Crystal record: La3Ag2Al (P-3m1)

This crystal was derived from Y3Ag2Al (P-3m1; itself a constructed crystal) by replacing Y by La.

How was it computed?
Our DFT code relaxed the cell in r2SCAN, with our DFT code's soft PAW datasets, plane waves to 500 eV, Gaussian smearing of 0.1 eV. A copy was also relaxed with PBEsol (our DFT code).

Computing times, on virtual CPUs of a shared AMD EPYC server
Method | k-points | One run
r2SCAN (our DFT code) | 9×9×6 | 60 s on 1 CPU
PBEsol (our DFT code) | 9×9×6 | 30 s on 1 CPU
LAK (VASP) | 9×9×6 | not given
HSE06 (our DFT code) | 7×7×5 | 58 s on 4 CPUs
RPA@r2SCAN (VASP) | n/a | not given
One run is the wall time to compute the 6-atom cell from scratch, at fixed geometry with those k-points, plus any analysis of its bands, orbitals and charges, which differs between methods. The RPA's time for a cell covers about twenty starts of its program, on the primitive cell and several k-meshes, which count as one run.

The plasma energy is the unscreened one, from the bands' slopes on the Fermi surface, which was sampled on a fine grid of its own, and not on the k-mesh. It is not the plasmon's energy, which is shifted by transitions between bands. Among metals that have been measured, Drude fits to optical data mostly come within 10% of such values for simple and noble metals. They are up to about 40% lower for transition metals and their compounds, and lower still for strongly correlated ones. The mean over directions is a root mean square. The product ρλ of resistivity and mean free path follows from the Fermi surface alone, which was sampled on a fine grid of its own, and not on the k-mesh. It assumes one mean free path λ for all electrons, and gives neither ρ nor λ by itself. The smaller it is, the less resistivity a thin film's or wire's surfaces add. As a guide to real films it is rough: among metals that have been measured, fits to resistivity against thickness match it for some, and are larger for most, at times tenfold. The mean over directions is a harmonic one.

Where are the atoms?
data_La3Ag2Al
_symmetry_space_group_name_H-M 'P-3m1'
_symmetry_Int_Tables_number 164
_cell_length_a 5.369
_cell_length_b 5.369
_cell_length_c 6.703
_cell_angle_alpha 90
_cell_angle_beta 90
_cell_angle_gamma 120
loop_
_atom_site_label
_atom_site_fract_x
_atom_site_fract_y
_atom_site_fract_z
Al1 0 0 0.5
La1 0 0 0
La2 0.3333 0.6667 0.3165
Ag1 0.6667 0.3333 0.2031

What does the calculation predict?
Property | Method and value
Formation energy (eV/atom) | r2SCAN gives −0.305, PBEsol gives −0.260
Volume per atom (Å³) | r2SCAN gives 27.89, PBEsol gives 26.49
Drude plasma energy (mean over directions), in eV | r2SCAN gives 2.76, PBEsol gives 3.09
Resistivity times mean free path, ρλ (mean over directions), in 10⁻¹⁶ Ω m² | r2SCAN gives 22.2, PBEsol gives 17.4

It has no band gap in r2SCAN, and the states at the Fermi level are mainly La d. It has none in HSE06 either.

What is known of its stability?
At 0 K, PBEsol finds no imaginary vibration at the zone centre, though the machine-learned potential PET-OMAD-S finds almost no stiffness against one strain. The RPA's numerical error is about 5 meV per atom in a crystal with a clear gap and 15 in one without, or at times three times that, so it doesn't resolve smaller differences. In RPA@r2SCAN (VASP), at the r2SCAN geometry, this crystal's formation energy from the elements is −0.263 eV/atom.